Relaxed structures from a DFT study of a vacancy of In in In2O3 (Ia-3); on the In site with 6 O at a mean 2.19 Å

They can include metastable forms, forms that only their symmetry keeps from distorting, and reference structures, such as a clean host or a free molecule. Many lattices were held, and may come from another functional. Learned potentials proposed many of the starting structures, and made any amorphous part.

A supercell with the defect (63 In and 96 O atoms, charge +2, net moment 1 μB), relaxed in HSE06:
159
Lattice="0 -10.157 -10.157 0 -10.157 10.157 -10.157 0 10.157" pbc="T T T"
In -2.188 -10.146 -7.617
In -0.011 -7.624 -7.276
O -0.964 -11.568 -6.412
O -1.443 -8.82 -6.026
In -2.493 -12.379 -5.101
O -1.408 -13.896 -4.096
O -3.758 -8.814 -4.083
O -4.045 -11.604 -3.766
O -1.326 -11.127 -3.651
O -0.966 -6.497 -3.738
O -6.201 -9.714 -3.024
In -2.168 -15.258 -2.537
In -2.855 -10.157 -2.539
In -2.169 -5.057 -2.542
In -4.97 -12.784 -2.284
O -6.202 -10.598 -2.053
O -3.707 -14.286 -1.411
O -1.326 -9.187 -1.428
O -0.967 -13.818 -1.341
O -4.045 -8.709 -1.312
O -0.975 -3.655 -1.326
O -1.396 -16.602 -0.984
O -3.757 -11.5 -0.996
O -1.408 -6.418 -0.983
In -5.076 -15.22 0.012
In -0.005 -15.249 -0.005
In -2.536 -13.04 0
In -7.724 -12.397 0.034
In -5.01 -10.088 0.049
In -2.493 -7.935 0.023
In -0.009 -5.093 0.005
In -5.059 -5.044 0.015
In -2.551 -2.892 -0.006
In -0.078 -0.122 -0.032
O -1.443 -11.494 0.948
O -6.487 -8.794 0.935
O -3.654 -16.569 0.981
O -3.647 -6.412 0.976
O -1.464 -1.372 0.997
O -6.092 -11.548 1.184
O -0.972 -18.915 1.333
O -4.123 -13.791 1.331
O -0.964 -8.746 1.333
O -4.098 -3.65 1.339
O -1.348 -14.261 1.421
O -6.398 -6.022 1.448
O -1.341 -4.116 1.423
O -8.854 -11.15 1.454
O -3.715 -9.161 1.452
In -0.011 -12.691 2.198
In -5.065 -7.604 2.211
In -0.025 -2.562 2.226
In -2.882 -15.235 2.539
In -2.188 -10.167 2.539
In -7.305 -10.139 2.506
In -2.874 -5.078 2.54
In -5.089 -12.691 2.854
In -0.026 -7.594 2.853
In -5.066 -2.555 2.868
O -3.75 -11.139 3.631
O -6.399 -4.135 3.63
O -3.716 -0.997 3.626
O -4.123 -16.68 3.747
O -1.348 -16.21 3.657
O -6.415 -14.277 3.657
O -9.183 -13.805 3.747
O -0.972 -11.555 3.745
O -8.825 -9.175 3.652
O -6.065 -8.741 3.71
O -4.098 -6.507 3.739
O -1.342 -6.041 3.655
O -6.506 -11.51 4.029
O -3.655 -13.903 4.097
O -1.465 -8.785 4.081
O -8.743 -6.41 4.111
O -3.648 -3.745 4.103
In -7.554 -2.97 5.037
In -5.01 -0.069 5.029
In -2.537 -17.431 5.077
In -5.075 -15.253 5.066
In -0.003 -15.225 5.083
In -7.611 -13.045 5.069
In -2.535 -12.357 5.073
In -10.14 -10.159 5.086
In -5.083 -10.157 5.054
In -0.079 -10.034 5.11
In -7.621 -7.959 5.075
In -2.553 -7.265 5.084
In -5.058 -5.114 5.064
In -0.008 -5.066 5.073
O -8.711 -11.509 6.047
O -3.663 -8.819 6.05
O -6.467 -16.751 6.111
O -1.395 -13.87 6.061
O -6.504 -6.423 6.052
O -6.049 -13.875 6.416
O -4.121 -11.591 6.403
O -9.176 -8.739 6.422
O -0.975 -6.502 6.403
O -6.015 -3.692 6.394
O -3.707 -16.185 6.49
O -8.803 -14.285 6.504
O -1.339 -11.115 6.514
O -6.415 -9.191 6.485
O -3.734 -6.05 6.514
O -8.794 -4.05 6.501
In -10.137 -12.699 7.28
In -5.084 -7.615 7.28
In -4.97 -17.687 7.363
In -7.276 -15.25 7.622
In -7.947 -10.158 7.617
In -2.91 -10.157 7.617
In -7.276 -5.064 7.612
In -10.154 -17.808 7.896
In -5.085 -12.698 7.956
In -10.136 -7.614 7.955
O -8.794 -16.264 8.735
O -3.734 -14.264 8.722
O -1.339 -9.198 8.72
O -8.803 -6.028 8.731
O -6.016 -16.623 8.841
O -9.176 -11.575 8.814
O -6.415 -11.123 8.75
O -4.121 -8.724 8.832
O -6.049 -6.44 8.819
O -9.15 -1.474 8.866
O -6.467 -3.563 9.124
O -6.505 -13.891 9.183
O -3.664 -11.496 9.186
O -8.712 -8.805 9.188
O -8.867 -18.889 9.428
In -10.142 -10.157 10.15
In -7.554 -17.343 10.199
In -7.62 -12.355 10.161
In -5.082 -10.157 10.182
In -2.537 -7.958 10.161
In -7.612 -7.269 10.167
O -8.743 -13.904 11.125
O -6.505 -8.804 11.206
O -8.745 -3.779 11.152
O -9.181 -16.665 11.498
O -6.064 -11.573 11.526
O -9.183 -6.509 11.488
O -8.825 -11.14 11.583
O -3.75 -9.175 11.604
O -6.414 -6.037 11.578
In -5.088 -7.625 12.382
In -7.979 -15.235 12.696
In -7.306 -10.175 12.729
In -7.961 -5.078 12.696
O -8.855 -9.163 13.781
O -9.181 -13.806 13.895
O -6.092 -8.766 14.051
O -8.746 -6.378 14.24
O -6.487 -11.52 14.3
In -7.724 -7.916 15.2
O -8.868 -11.582 15.965
O -9.148 -8.683 16.525
In -10.155 -12.664 17.494
